Relaxed structures: R-3m KPrS2(10-14) on P42/mnm GeO2(100)

1 cell of KPrS2(10-14) on 3 of GeO2(100), with [1-210] along [010]; the film is strained by +4.6% and −1.6% in the plane and −0.4% along its normal. The learned potential PET-MAD placed the film on the substrate, for up to three pairs of terminations. DFT then relaxed up to 6 Å on each side of the interface, with the rest of the substrate held and the rest of the film rigid, and the same atoms of each slab alone.

The interface (24 Ge, 6 K, 48 O, 6 Pr and 12 S atoms), relaxed in r2SCAN+rVV10:
96
Lattice="0 4.3996 0 -8.6258 0 0 0 0 50.4" pbc="T T F"
O -5.751 1.603 7.562
O -2.876 1.603 7.562
O -0.001 1.603 7.562
Ge -7.189 2.125 8.534
Ge -4.314 2.125 8.534
Ge -1.438 2.125 8.534
O -5.75 3.203 9.305
O -2.875 3.203 9.305
O 0 3.203 9.305
O -7.188 0.923 9.919
O -4.313 0.923 9.919
O -1.438 0.923 9.919
Ge -5.75 0.002 10.733
Ge -2.875 0.002 10.733
Ge 0 0.002 10.733
O -7.188 3.545 11.577
O -4.312 3.545 11.577
O -1.437 3.545 11.577
O -5.751 1.345 12.084
O -2.875 1.345 12.084
O 0 1.345 12.084
Ge -7.188 2.2 12.935
Ge -4.313 2.2 12.935
Ge -1.438 2.2 12.935
O -5.751 3.055 13.791
O -2.875 3.055 13.791
O 0 3.055 13.791
O -7.188 0.856 14.28
O -4.313 0.856 14.28
O -1.438 0.856 14.28
Ge -5.751 0 15.135
Ge -2.875 0 15.135
Ge 0 0 15.135
O -7.188 3.544 15.991
O -4.313 3.544 15.991
O -1.438 3.544 15.991
O -5.751 1.344 16.479
O -2.875 1.344 16.479
O 0 1.344 16.479
Ge -7.188 2.2 17.335
Ge -4.313 2.2 17.335
Ge -1.438 2.2 17.335
O -5.751 3.055 18.191
O -2.875 3.055 18.191
O 0 3.055 18.191
O -7.188 0.856 18.679
O -4.313 0.856 18.679
O -1.438 0.856 18.679
Ge -5.751 0 19.535
Ge -2.875 0 19.535
Ge 0 0 19.535
O -7.186 3.527 20.35
O -4.306 3.532 20.376
O -1.444 3.533 20.378
O -5.726 1.317 20.903
O -2.875 1.331 20.936
O -0.022 1.321 20.896
Ge -7.189 2.178 21.658
Ge -4.275 2.231 21.782
Ge -1.47 2.232 21.785
O -8.594 3.121 22.477
O -5.773 3.117 22.478
O -2.875 3.151 22.622
O -7.192 1.002 23.123
O -4.34 1.011 23.246
O -1.403 1.014 23.23
Ge -8.61 4.306 23.83
Ge -5.768 4.334 23.797
Ge -2.84 0.076 24.234
O -4.429 3.577 24.776
O -1.31 3.597 24.8
O -7.164 3.755 24.828
S -2.896 1.108 26.413
K -0.312 3.201 27.102
Pr -4.848 3.25 27.063
S -6.607 1.094 27.429
S -4.521 3.281 29.938
K -2.158 1.068 30.114
Pr -6.476 1.076 30.211
S -8.402 3.277 30.353
S -6.523 1.098 33.059
Pr -8.453 3.275 33.213
K -4.142 3.272 33.213
S -1.76 1.047 33.37
S -8.51 3.298 36.08
K -6.129 1.072 36.234
Pr -1.813 1.075 36.235
S -3.746 3.247 36.391
S -1.914 1.063 39.137
K -8.18 3.265 39.284
Pr -3.824 3.263 39.298
S -5.797 1.064 39.397
Pr -5.978 1.06 42.182
S -3.994 3.263 42.152
K -1.545 1.062 42.371
S -7.757 3.265 42.436

The strained slab of R-3m KPrS2(10-14) alone (6 K, 6 Pr and 12 S atoms), relaxed in r2SCAN+rVV10:
24
Lattice="0 4.3996 0 -8.6258 0 0 0 0 28.8" pbc="T T F"
S -2.491 1.385 6.723
K -0.051 3.584 6.735
S -6.234 1.385 6.997
Pr -4.265 3.584 7.015
Pr -6.421 1.384 9.839
S -4.459 3.583 9.754
K -2.05 1.382 9.863
S -8.306 3.583 10.002
S -6.471 1.399 12.731
Pr -8.4 3.575 12.886
K -4.09 3.573 12.886
S -1.708 1.348 13.042
S -8.457 3.599 15.753
K -6.076 1.373 15.907
Pr -1.761 1.376 15.907
S -3.694 3.548 16.064
S -1.861 1.364 18.81
K -8.127 3.566 18.957
Pr -3.772 3.564 18.971
S -5.745 1.365 19.07
S -3.942 3.564 21.825
Pr -5.926 1.36 21.855
K -1.493 1.363 22.044
S -7.705 3.566 22.109
